Relaxed structures: amorphous SiO2/HfO2 with an oxide layer of 75% Pr and 25% Ta

Each slab has the added oxide between SiO2 below and HfO2 above. Learned potentials melted, quenched and relaxed it. DFT then relaxed only its middle, for up to 12 steps.

A slab (Hf24O110Pr6Si24Ta2), relaxed in r2SCAN:
166
Lattice="10.5 0 0 0 10.5 0 0 0 29" pbc="T T F"
O 3.003 5.303 5.045
O 2.218 7.992 5.079
O 0.328 6.162 5.278
O 0.389 10.054 5.316
O 3.007 0.001 5.608
O 3.948 2.685 5.599
Si 1.937 6.441 5.583
O 8.006 0.011 5.737
O 5.602 4.932 5.825
O 9.13 8.247 5.804
Si 1.809 9.397 5.841
Si 4.059 4.326 5.891
O 8.254 5.712 6.043
Si 9.46 9.825 6.099
Si 9.542 6.713 6.156
Si 3.913 1.186 6.318
O 5.473 0.71 6.474
Si 6.841 5.403 6.823
Si 6.946 0.243 6.98
O 2.064 6.485 7.209
O 3.537 4.511 7.372
O 1.465 8.93 7.404
O 6.519 6.773 7.646
O 9.767 10.467 7.589
O 10.076 6.903 7.683
O 3.166 1.264 7.763
O 6.835 9.361 7.85
O 7.665 1.368 7.931
O 7.048 4.171 7.878
Si 1.074 7.456 8.044
Si 9.141 1.09 8.605
Si 6.793 7.977 8.705
O 10.055 2.446 8.841
Si 3.495 4.268 8.967
O 3.796 9.632 9.24
Si 3.219 0.655 9.291
O 2.263 3.229 9.282
Si 6.613 4.112 9.435
O 5.003 3.92 9.471
O 1.014 7.288 9.644
O 8.096 7.756 9.628
Si 0.705 3.099 9.798
O 3.142 5.593 9.8
O 5.596 7.953 9.799
O 1.729 0.542 9.885
O 0.192 4.647 9.872
O 8.772 0.669 10.133
O 7.274 2.84 10.106
O 7.252 5.359 10.274
O 4.206 1.406 10.396
Si 4.378 8.757 10.479
Si 0.448 6.055 10.557
Si 7.971 6.712 10.875
Si 7.814 1.642 11.003
O 3.344 7.73 11.139
O 0.664 2.351 11.236
Si 3.168 6.138 11.338
O 9.583 6.53 11.317
Si 1.195 0.778 11.445
O 6.565 0.821 11.537
Si 4.959 0.814 11.724
O 4.708 9.715 11.747
O 1.538 5.989 11.78
O 0.157 10.127 11.842
O 7.236 7.076 12.223
O 8.527 2.389 12.257
O 4.115 5.389 12.359
O 2.374 0.736 12.525
Pr 0.503 8.23 13.001
O 4.773 1.587 13.171
Pr 6.978 5.384 13.732
O 2.61 7.302 13.834
Si 8.512 2.328 13.856
O 9.732 1.466 14.447
O 7.066 1.827 14.372
O 9.34 8.798 14.407
Si 5.508 2.235 14.531
O 5.32 3.828 14.477
O 8.848 3.793 14.531
Pr 3.147 5.029 14.493
Pr 2.747 0.819 14.744
O 1.654 3.351 14.812
O 1.419 9.305 15.129
O 4.204 9.315 15.169
O 7.365 6.751 15.287
Ta 2.892 7.99 15.539
Pr 6.522 8.917 15.549
Hf 9.975 10.207 15.58
O 4.755 1.562 15.765
Hf 0.012 3.117 15.776
O 4.352 6.614 15.824
O 1.533 6.377 15.915
O 8.106 0.079 16.103
O 0.938 1.251 16.142
O 10.35 4.71 17.152
Pr 8.18 6.161 17.411
O 9.688 2.266 17.594
O 6.19 4.917 17.555
O 2.78 7.674 17.611
O 6.267 7.655 17.602
O 6.222 10.216 17.649
O 2.938 10.316 17.637
O 2.939 5.092 17.695
O 10.179 7.41 17.663
O 10.111 10.121 17.662
O 6.46 2.218 17.807
O 2.896 2.315 17.806
Ta 1.223 6.177 17.831
Hf 4.707 6.189 17.91
Hf 8.026 0.9 17.983
Hf 4.653 1.05 18.002
Hf 1.275 0.902 18.141
Hf 9.874 3.542 19.221
Hf 6.411 3.658 19.212
O 8.236 4.65 19.208
Hf 9.936 8.725 19.226
Hf 6.373 8.85 19.236
Hf 2.93 3.69 19.258
O 1.083 4.772 19.316
Hf 2.946 8.9 19.261
O 8.166 9.941 19.34
O 4.66 4.768 19.507
O 4.638 10.045 19.512
O 1.255 7.367 19.609
O 4.632 7.462 19.611
O 8.194 7.479 19.603
O 1.202 9.935 19.569
O 1.094 2.223 19.68
O 4.667 2.239 19.673
O 8.23 2.157 19.717
O 2.923 3.331 21.347
O 6.42 3.332 21.343
O 9.921 3.333 21.344
O 2.923 8.579 21.331
O 6.426 8.582 21.329
O 9.93 8.579 21.328
O 2.924 0.804 21.535
O 6.423 0.806 21.538
O 9.926 0.806 21.532
O 2.926 6.049 21.53
O 6.425 6.052 21.522
O 9.925 6.052 21.528
Hf 1.175 1.92 21.826
Hf 4.674 1.921 21.83
Hf 8.175 1.921 21.827
Hf 1.176 7.167 21.81
Hf 4.675 7.168 21.809
Hf 8.175 7.17 21.808
Hf 2.925 4.584 22.928
Hf 6.424 4.588 22.924
Hf 9.923 4.585 22.926
Hf 2.924 9.828 22.918
Hf 6.425 9.83 22.92
Hf 9.926 9.828 22.916
O 1.175 0.473 23.348
O 8.178 0.477 23.348
O 1.17 3.286 23.301
O 4.676 3.289 23.304
O 8.172 3.291 23.299
O 1.175 5.729 23.344
O 4.676 5.733 23.344
O 8.172 5.735 23.342
O 1.174 8.531 23.286
O 4.678 8.536 23.282
O 8.177 8.537 23.282
O 4.671 0.476 23.353

A slab (Hf24O110Pr6Si24Ta2), relaxed in r2SCAN:
166
Lattice="10.5 0 0 0 10.5 0 0 0 29" pbc="T T F"
O 5.545 3.432 5.129
O 0.218 3.483 5.124
O 7.656 1.917 5.198
O 2.867 2.865 5.162
O 0.972 0.906 5.261
O 0.403 8.743 5.318
O 8.999 10.304 5.317
O 10.279 6.094 5.435
O 8.203 4.44 5.533
Si 1.363 2.436 5.651
Si 7.058 3.302 5.746
O 2.228 7.192 5.847
Si 0.024 10.211 5.839
Si 9.795 4.607 5.885
Si 4.264 2.882 6.008
Si 7.805 0.562 6.062
Si 0.621 7.326 6.058
O 6.435 10.212 6.058
O 4.045 9.175 6.308
O 4.459 1.349 6.537
Si 5.028 10.358 6.841
Si 3.308 7.849 6.856
O 4.31 6.599 7.146
O 1.403 2.57 7.272
O 6.815 3.069 7.316
O 4.238 3.925 7.266
O 10.083 4.404 7.496
O 0.079 10.281 7.476
O 8.265 0.832 7.607
O 0.199 7.421 7.642
O 2.075 5.135 7.677
Si 3.682 5.298 7.899
Si 1.043 3.939 8.072
O 2.537 8.238 8.245
O 5.268 10.115 8.42
Si 9.358 0.05 8.529
O 8.656 9.087 8.806
Si 6.45 3.097 8.919
Si 1.12 7.9 8.907
O 4.899 2.734 9.419
O 4.021 5.589 9.439
O 6.859 4.547 9.525
O 1.079 3.573 9.621
O 0.857 9.181 9.872
Si 5.225 9.542 9.936
O 9.806 0.638 9.975
O 7.001 1.899 9.958
O 1.166 6.703 10.001
O 8.057 6.832 10.108
O 9.296 4.612 10.189
O 4.282 8.245 10.2
Si 8.099 8.414 10.159
O 6.675 9.087 10.518
Si 7.858 5.278 10.572
Si 4.374 6.629 10.624
Si 5.489 1.879 10.719
O 4.785 0.343 10.843
Si 0.077 3.935 10.828
Si 10.395 9.94 10.938
O 9.172 8.891 11.312
O 5.739 6.359 11.352
Si 1.573 6.48 11.552
O 3.188 6.355 11.737
O 0.899 5.011 11.833
O 10.378 2.789 11.903
O 5.39 2.555 12.131
O 7.766 5.019 12.186
O 0.491 10.133 12.412
O 1.285 7.666 12.608
O 2.42 2.488 12.736
Pr 2.948 0.108 13.046
O 9.546 6.65 13.046
Pr 6.142 7.448 13.366
Ta 0.985 3.404 13.466
Si 8.69 5.368 13.52
Ta 10.092 8.452 13.603
O 8.13 8.625 13.797
O 4.365 8.792 13.754
Pr 4.409 3.531 13.957
O 9.54 4.127 14.094
O 2.126 4.722 14.211
O 4.026 1.379 14.546
Pr 2.76 7.106 14.648
O 7.666 5.883 14.653
O 4.865 5.911 14.751
O 0.683 2.178 14.875
O 9.809 9.947 14.936
O 2.235 9.575 15.094
O 0.373 7.753 15.155
O 6.318 3.713 15.598
O 6.986 0.434 15.734
Hf 7.935 9.251 15.731
Pr 8.236 2.525 15.914
O 6.515 7.874 16.018
Pr 4.601 10.453 16.104
Hf 6.319 5.641 16.171
Hf 0.757 9.665 16.429
Hf 1.18 2.432 16.779
O 2.816 6.442 16.963
O 2.882 3.44 17.069
O 2.393 0.699 17.159
O 10.278 0.852 17.184
O 10.063 3.556 17.289
O 9.016 8.784 17.376
O 3.988 8.651 17.579
O 7.86 5.211 17.754
O 1.361 8.467 17.949
O 4.934 1.504 18.013
O 5.201 5.321 17.983
Si 2.735 7.662 18.021
O 7.921 1.797 18.148
Hf 3.163 4.841 18.392
Hf 9.883 5.005 18.826
O 1.274 5.295 18.797
Hf 3.098 1.513 18.938
O 1.189 2.152 18.949
O 6.563 9.896 19.043
Hf 9.771 1.596 19.069
Hf 8.253 8.578 19.146
Hf 6.377 1.569 19.321
Hf 5.013 8.688 19.311
Hf 6.66 5.263 19.355
O 6.5 7.352 19.389
O 3.423 7.085 19.454
O 3.567 3.353 19.726
O 8.975 6.716 19.683
O 9.189 3.432 19.799
O 3.731 10.302 19.787
O 9.066 10.335 19.777
O 6.45 3.411 19.865
O 5.058 1.611 21.371
O 10.309 1.612 21.372
O 5.061 5.113 21.373
O 10.311 5.113 21.374
O 5.061 8.611 21.373
O 10.31 8.611 21.372
O 2.532 1.61 21.567
O 7.782 1.609 21.566
O 2.531 5.108 21.568
O 7.783 5.109 21.568
O 2.533 8.607 21.568
O 7.782 8.609 21.568
Hf 3.646 3.358 21.856
Hf 8.897 3.358 21.856
Hf 3.647 6.859 21.857
Hf 8.896 6.86 21.856
Hf 3.645 10.359 21.855
Hf 8.896 10.359 21.855
Hf 1.06 1.607 22.956
Hf 6.309 1.607 22.956
Hf 1.06 5.107 22.959
Hf 6.311 5.107 22.958
Hf 1.06 8.606 22.958
Hf 6.31 8.607 22.956
O 5.014 3.361 23.328
O 10.264 3.361 23.33
O 5.013 6.861 23.331
O 10.264 6.863 23.332
O 5.013 10.362 23.329
O 10.264 10.361 23.329
O 2.206 3.357 23.382
O 7.456 3.357 23.381
O 2.205 6.855 23.381
O 7.455 6.857 23.38
O 2.205 10.357 23.378
O 7.455 10.357 23.379

A slab (Hf24O110Pr6Si24Ta2), relaxed in r2SCAN:
166
Lattice="10.5 0 0 0 10.5 0 0 0 30" pbc="T T F"
O 1.528 5.65 5.473
O 10.086 7.745 5.572
O 4.692 8.739 5.613
O 2.846 0.21 5.721
O 0.362 1.265 5.748
O 2.357 2.89 5.674
O 7.409 8.107 5.66
O 3.949 4.829 6.097
O 2.122 8.178 6.092
O 8.904 10.155 6.141
Si 1.901 1.433 6.236
Si 2.369 4.428 6.227
Si 0.961 7.053 6.154
Si 8.849 8.543 6.293
Si 3.306 9.261 6.32
O 8.444 2.309 6.373
O 6.804 4.389 6.386
Si 5.981 8.136 6.424
Si 9.491 1.085 6.593
Si 5.364 5.053 6.867
O 5.612 6.641 6.907
Si 8.04 3.655 7.197
O 9.398 4.539 7.448
O 1.598 4.3 7.683
O 0.579 6.617 7.671
O 6.166 9.104 7.731
O 1.927 1.31 7.868
O 8.875 8.168 7.867
O 3.611 9.394 7.919
O 9.86 1.13 8.18
Si 0.256 5.11 8.186
O 5.057 4.369 8.298
O 7.438 3.297 8.674
Si 4.966 9.235 8.81
Si 0.757 1.27 8.985
Si 9.654 9.09 9.21
O 5.283 0.247 9.264
O 0.513 10.07 9.317
Si 6.112 3.824 9.419
O 0.257 5.265 9.804
O 10.213 7.823 9.984
O 4.517 8.262 10.046
O 8.464 9.925 10.03
O 1.268 1.982 10.313
O 5.574 2.629 10.369
O 6.535 5.009 10.377
Si 5.271 1.069 10.602
Si 0.514 6.641 10.694
O 2.136 6.921 10.864
O 3.782 1.021 11.265
Si 3.67 7.479 11.266
O 6.432 0.384 11.555
Si 2.275 1.712 11.594
Si 8.065 10.303 11.587
O 4.653 6.242 11.672
Si 6.177 5.66 11.813
O 7.313 6.825 11.893
O 10.113 6.586 12.064
O 2.535 3.184 12.209
O 8.599 8.957 12.361
O 8.683 0.996 12.493
Si 8.709 7.33 12.555
O 3.488 8.364 12.604
O 1.728 0.663 12.659
O 6.32 4.633 13.041
Pr 6.795 2.261 13.62
Pr 3.936 10.418 13.743
Si 2.905 3.291 13.819
O 4.263 2.384 14
O 8.628 6.967 14.108
Pr 10.406 0.312 14.194
O 6.2 10.169 14.191
O 2.758 4.827 14.351
O 0.502 8.569 14.421
O 1.603 2.661 14.66
Pr 2.481 7.293 14.671
O 8.307 3.501 14.844
Pr 7.035 5.512 15.294
O 8.566 9.393 15.385
O 0.54 6.141 15.49
O 2.99 9.541 15.531
Si 7.084 10.095 15.557
Ta 9.72 7.689 15.721
O 7.239 1.226 15.773
Hf 1.125 4.257 15.831
O 5.056 6.571 15.926
O 9.976 1.343 16.155
Hf 8.55 2.55 16.582
O 8.528 6.624 16.615
O 6.356 9.465 16.832
O 6.596 3.953 17.032
O 2.628 4.185 17.098
O 2.825 7.178 17.093
O 10.166 3.891 17.177
Si 4.369 6.794 17.326
O 0.078 8.542 17.267
Pr 2.809 9.456 17.811
O 4.902 7.965 18.375
O 4.533 5.6 18.53
O 4.706 0.194 18.747
O 8.12 0.241 18.697
O 8.245 2.875 18.681
O 0.966 0.073 18.795
O 8.056 8.196 18.8
Hf 6.401 9.441 18.833
Hf 9.722 9.436 18.833
Ta 2.82 4.31 18.937
O 1.109 5.484 18.903
Hf 6.453 4.117 18.968
O 8.148 5.348 19.036
Hf 9.881 4.206 19.189
O 4.308 3.138 19.286
O 1.607 2.963 19.393
O 2.813 7.922 20.09
O 10.087 7.978 20.214
Hf 4.741 1.395 20.305
Hf 8.145 1.522 20.292
Hf 4.638 6.916 20.318
Hf 8.088 6.879 20.305
Hf 1.011 1.297 20.35
O 6.452 2.657 20.405
Hf 1.188 6.809 20.393
O 9.883 2.663 20.517
O 6.274 8.036 20.52
O 2.957 5.367 20.735
O 6.235 5.492 20.695
O 9.79 0.125 20.784
O 6.415 0.175 20.751
O 2.883 0.601 20.815
O 9.894 5.501 20.852
O 1.116 1.381 22.447
O 4.617 1.38 22.449
O 8.119 1.382 22.448
O 1.119 6.629 22.447
O 4.618 6.63 22.444
O 8.117 6.632 22.446
O 1.121 4.104 22.643
O 4.62 4.103 22.644
O 8.119 4.105 22.642
O 1.124 9.355 22.645
O 4.62 9.353 22.645
O 8.119 9.355 22.643
Hf 2.87 5.218 22.931
Hf 6.37 5.219 22.93
Hf 9.87 5.218 22.929
Hf 2.872 10.469 22.934
Hf 6.37 10.469 22.933
Hf 9.871 10.468 22.931
Hf 1.12 2.632 24.032
Hf 4.62 2.633 24.033
Hf 8.12 2.633 24.032
Hf 1.121 7.882 24.031
Hf 4.619 7.881 24.031
Hf 8.119 7.883 24.031
O 2.868 1.34 24.404
O 6.37 1.34 24.404
O 9.87 1.336 24.404
O 2.872 6.59 24.401
O 6.368 6.589 24.401
O 9.868 6.587 24.401
O 2.87 3.781 24.461
O 6.37 3.78 24.458
O 9.87 3.778 24.454
O 2.87 9.03 24.463
O 6.37 9.03 24.459
O 9.87 9.027 24.454

A slab (Hf24O110Pr6Si24Ta2), relaxed in r2SCAN:
166
Lattice="10.5 0 0 0 10.5 0 0 0 30" pbc="T T F"
O 2.196 9.582 5.436
O 3.457 1.497 5.575
O 4.907 9.695 5.595
O 2.229 6.995 5.721
O 3.56 4.339 5.819
O 10.252 8.343 5.952
Si 3.481 10.419 6.006
Si 1.383 8.343 6.155
O 7.583 8.795 6.206
Si 3.714 2.834 6.505
Si 2.72 5.62 6.485
O 10.402 2.577 6.716
Si 6.082 9.27 6.671
O 9.355 0.16 6.791
O 1.267 4.969 6.806
Si 9.071 9.065 6.862
O 5.261 2.635 7.026
O 6.335 0.138 7.487
Si 0.986 3.529 7.48
O 5.471 8.047 7.535
Si 9.438 1.567 7.572
O 2.467 2.821 7.602
O 3.37 10.364 7.647
O 7.912 2.169 7.725
O 3.667 6.087 7.731
Si 6.341 1.71 7.842
O 1.453 8.596 7.761
Si 4.519 7.212 8.544
O 9.073 8.654 8.451
Si 2.511 9.425 8.665
O 0.241 3.894 8.853
O 10.253 1.353 8.966
O 9.43 6.233 9.192
O 3.45 8.221 9.255
O 6.002 1.883 9.46
Si 8.986 7.645 9.7
Si 0.127 5.256 9.777
O 5.247 6.613 9.823
O 1.757 10.259 9.762
O 1.57 5.92 9.895
Si 0.666 0.88 10.199
O 7.602 7.374 10.468
O 1.566 2.068 10.826
O 10.039 8.131 10.812
Si 5.776 2.116 11.07
Si 6.118 7.333 11.051
O 4.172 2.372 11.298
O 10.082 4.953 11.287
O 5.822 8.918 11.346
O 10.264 0.212 11.366
Pr 2.941 6.727 11.436
O 6.536 3.396 11.705
Si 2.769 1.901 11.924
O 6.258 0.83 11.963
O 1.651 8.538 12.171
O 5.48 6.562 12.273
O 2.93 0.36 12.367
Ta 10.073 9.112 12.404
O 8.217 9.512 12.478
Si 6.584 9.839 12.481
Si 9.706 5.274 12.819
O 8.113 5.113 13.041
O 2.566 5.324 13.063
Si 7.099 3.788 13.228
Si 2.247 9.66 13.209
O 2.266 2.689 13.25
O 10.053 6.865 13.311
O 0.168 4.217 13.652
O 0.71 10.135 13.696
O 8.011 2.607 13.77
Si 1.828 4.162 13.872
O 6.185 9.381 13.987
O 5.929 4.284 14.249
O 3.243 9.081 14.279
Pr 5.51 6.671 14.63
Pr 9.872 1.745 14.653
Si 10.143 7.125 15.027
O 9.292 8.467 15.218
O 2.189 4.082 15.412
O 8.206 0.243 15.483
O 1.171 7.361 15.494
O 9.595 5.761 15.691
O 5.366 0.997 15.841
Ta 6.415 10.071 15.891
Pr 4.36 3.245 16.101
O 0.52 0.225 16.383
O 4.394 5.637 16.388
O 6.945 6.437 16.415
O 5.232 8.541 16.474
Pr 2.544 9.166 16.493
O 10.243 2.835 16.555
Hf 8.094 4.884 16.977
Hf 9.38 9.703 16.963
O 2.941 1.188 17.245
Pr 1.229 5.676 17.247
O 7.19 3.137 17.311
O 7.361 9.9 17.672
Hf 0.861 1.94 17.846
Hf 5.239 6.782 17.803
O 10.133 8.104 17.906
O 3.081 7.354 18.013
O 1.982 3.679 18.169
O 9.572 5.03 18.22
O 4.589 3.317 18.315
O 6.661 5.195 18.637
O 10.167 0.203 18.736
Si 3.656 0.787 18.694
O 3.24 9.72 18.749
O 5.273 0.881 18.959
O 6.631 7.856 19.132
Hf 6.434 2.965 19.174
O 10.235 2.588 19.486
O 0.831 6.324 19.653
Hf 6.606 9.826 19.7
O 7.586 1.298 19.843
O 2.774 1.638 19.76
O 4.624 6.472 19.836
Hf 3.179 3.568 19.87
Hf 10.163 7.915 19.88
Hf 3.23 8.074 19.972
Hf 10.059 4.678 20.119
Hf 9.444 0.985 20.369
Hf 6.795 6.164 20.365
O 8.733 6.569 20.401
O 8.53 9.402 20.533
O 8.135 3.959 20.59
O 1.374 8.777 20.604
O 4.887 9.095 20.625
O 5.089 3.723 20.656
O 1.406 3.988 20.729
O 3.124 0.001 22.241
O 6.626 0.001 22.243
O 10.127 0.002 22.241
O 3.126 5.252 22.261
O 6.629 5.254 22.26
O 10.127 5.253 22.259
O 3.131 2.728 22.45
O 3.129 7.976 22.444
O 6.628 7.975 22.443
O 10.128 7.975 22.442
O 6.63 2.73 22.451
O 10.129 2.73 22.45
Hf 1.38 3.844 22.746
Hf 4.88 3.844 22.747
Hf 8.379 3.846 22.746
Hf 1.378 9.093 22.726
Hf 4.879 9.092 22.726
Hf 8.379 9.091 22.726
Hf 3.13 1.254 23.829
Hf 6.63 1.255 23.83
Hf 10.129 1.255 23.829
Hf 3.128 6.513 23.84
Hf 6.628 6.512 23.84
Hf 10.128 6.511 23.839
O 1.376 5.22 24.215
O 4.878 5.22 24.214
O 8.377 5.22 24.215
O 1.38 10.467 24.194
O 4.877 10.466 24.193
O 8.381 10.465 24.194
O 1.38 2.405 24.265
O 4.881 2.405 24.268
O 8.38 2.404 24.268
O 1.377 7.661 24.259
O 4.878 7.662 24.261
O 8.378 7.661 24.261

A slab (Hf24O110Pr6Si24Ta2), relaxed in r2SCAN:
166
Lattice="10.5 0 0 0 10.5 0 0 0 30" pbc="T T F"
O 2.8 1.732 5.386
O 3.78 4.45 5.48
O 2.109 9.531 5.619
O 5.702 6.305 5.735
O 2.849 6.98 5.811
Si 4.111 5.93 6.13
Si 3.501 2.99 6.169
O 8.087 7.658 6.205
Si 2.239 0.499 6.317
O 0.204 7.961 6.517
Si 1.842 8.138 6.46
O 8.111 5.045 6.607
Si 7.133 6.383 6.607
O 0.777 1.049 6.744
O 4.866 2.257 6.659
O 9.102 10.183 6.722
O 8.94 2.442 7.032
Si 9.228 8.556 6.974
Si 9.775 1.052 7.331
O 2.535 3.349 7.433
O 3.264 0.193 7.598
Si 8.142 3.76 7.633
O 4.159 5.885 7.754
O 6.579 3.515 7.91
O 2.259 8.384 8.029
Si 5.511 2.351 8.133
O 6.653 6.576 8.149
O 4.837 8.443 8.163
Si 3.508 9.333 8.492
Si 5.133 6.892 8.598
O 8.918 8.432 8.565
O 6.283 1.079 8.779
O 9.939 0.973 8.951
Si 2.794 3.078 9.003
O 8.663 4.085 9.143
O 4.367 2.756 9.202
O 1.801 1.966 9.577
O 2.622 4.513 9.792
O 3.299 9.794 9.987
O 4.593 6.528 10.081
Si 8.536 8.334 10.106
Si 0.331 1.614 10.16
Si 6.783 0.586 10.309
O 10.471 5.62 10.338
O 7.59 9.626 10.37
Si 9.501 4.347 10.485
O 7.726 6.963 10.535
Si 3.216 5.777 10.631
O 2.071 6.946 10.737
O 10.275 2.983 10.827
O 10.014 8.193 10.827
O 5.403 0.347 11.149
O 7.635 1.68 11.082
Si 0.501 6.921 11.137
O 0.497 0.601 11.414
O 6.168 4.559 11.442
Si 4.013 10.088 11.399
Si 7.279 5.782 11.562
O 8.574 4.776 11.762
O 3.608 5.224 12.107
O 4.143 8.732 12.19
O 3.021 0.554 12.286
Si 1.467 0.354 12.683
O 6.567 6.514 12.803
O 0.426 6.84 12.785
Ta 5.173 4.726 13.113
Pr 7.612 2.343 13.255
O 1.153 9.384 13.281
O 4.909 2.978 13.649
Si 0.286 8.112 13.8
O 6.872 0.114 13.925
O 1.351 1.496 13.875
Pr 5.374 8.127 13.854
O 9.228 8.534 13.977
O 9.354 0.889 14.214
O 9.992 3.427 14.196
O 6.946 4.51 14.297
O 4.553 5.956 14.484
Si 10.468 1.961 14.664
Ta 8.183 9.803 14.965
O 0.807 7.59 15.25
Pr 3.597 1.853 15.435
O 2.607 4.163 15.728
O 3.775 8.175 15.713
O 6.812 8.619 15.699
Pr 0.407 4.862 15.76
Si 7.075 4.228 15.903
O 7.491 2.666 15.964
O 2.051 10.436 16.094
O 0.351 2.147 16.25
Hf 3.907 5.615 16.344
O 5.183 0.382 16.471
O 5.542 4.377 16.53
O 8.328 5.139 16.628
O 8.729 10.426 16.611
Hf 2.041 8.532 16.67
Hf 5.25 8.968 17.066
O 2.038 6.436 17.208
O 5.164 6.848 17.485
Hf 1.212 0.948 17.649
Pr 7.121 1.204 17.698
O 2.923 1.905 17.698
O 3.497 8.991 18.242
O 0.752 9.436 18.22
O 0.056 4.366 18.437
O 6.594 9.459 18.468
O 7.007 4.336 18.726
O 3.58 4.906 18.655
Hf 8.72 5.485 18.669
Hf 1.632 5.713 19.086
Hf 5.485 5.732 19.118
O 10.23 6.863 19.103
O 7.397 6.827 19.328
O 5.708 1.916 19.537
O 1.091 1.727 19.555
O 8.664 2.116 19.612
Pr 3.515 2.732 19.842
Hf 0.216 8.636 20.035
Hf 10.377 3.104 20.189
O 1.993 7.298 20.17
Hf 6.889 8.577 20.201
Hf 3.55 8.697 20.239
Hf 7.014 3.115 20.309
O 5.071 7.291 20.268
O 1.621 4.332 20.618
O 8.816 4.541 20.632
O 8.819 9.311 20.561
O 5.338 4.385 20.726
O 1.824 9.761 20.733
O 5.228 9.771 20.762
O 3.519 3.219 22.346
O 7.019 3.218 22.349
O 0.018 8.47 22.346
O 3.519 8.468 22.347
O 7.018 8.469 22.348
O 0.018 3.22 22.35
O 0.019 0.497 22.544
O 3.519 0.495 22.543
O 7.019 0.496 22.545
O 0.02 5.748 22.541
O 3.519 5.746 22.545
O 7.02 5.745 22.544
Hf 1.768 4.634 22.832
Hf 5.269 4.634 22.832
Hf 8.77 4.633 22.832
Hf 1.768 9.884 22.829
Hf 5.269 9.883 22.831
Hf 8.768 9.884 22.831
Hf 0.019 1.969 23.932
Hf 3.519 1.969 23.93
Hf 7.019 1.971 23.932
Hf 0.019 7.218 23.93
Hf 3.519 7.219 23.932
Hf 7.021 7.218 23.931
O 1.772 3.264 24.304
O 5.265 3.264 24.305
O 8.766 3.265 24.306
O 1.767 8.514 24.302
O 5.268 8.513 24.305
O 8.768 8.514 24.304
O 1.768 0.823 24.355
O 5.269 0.823 24.356
O 8.77 0.825 24.357
O 1.768 6.073 24.357
O 5.27 6.073 24.356
O 8.772 6.073 24.357
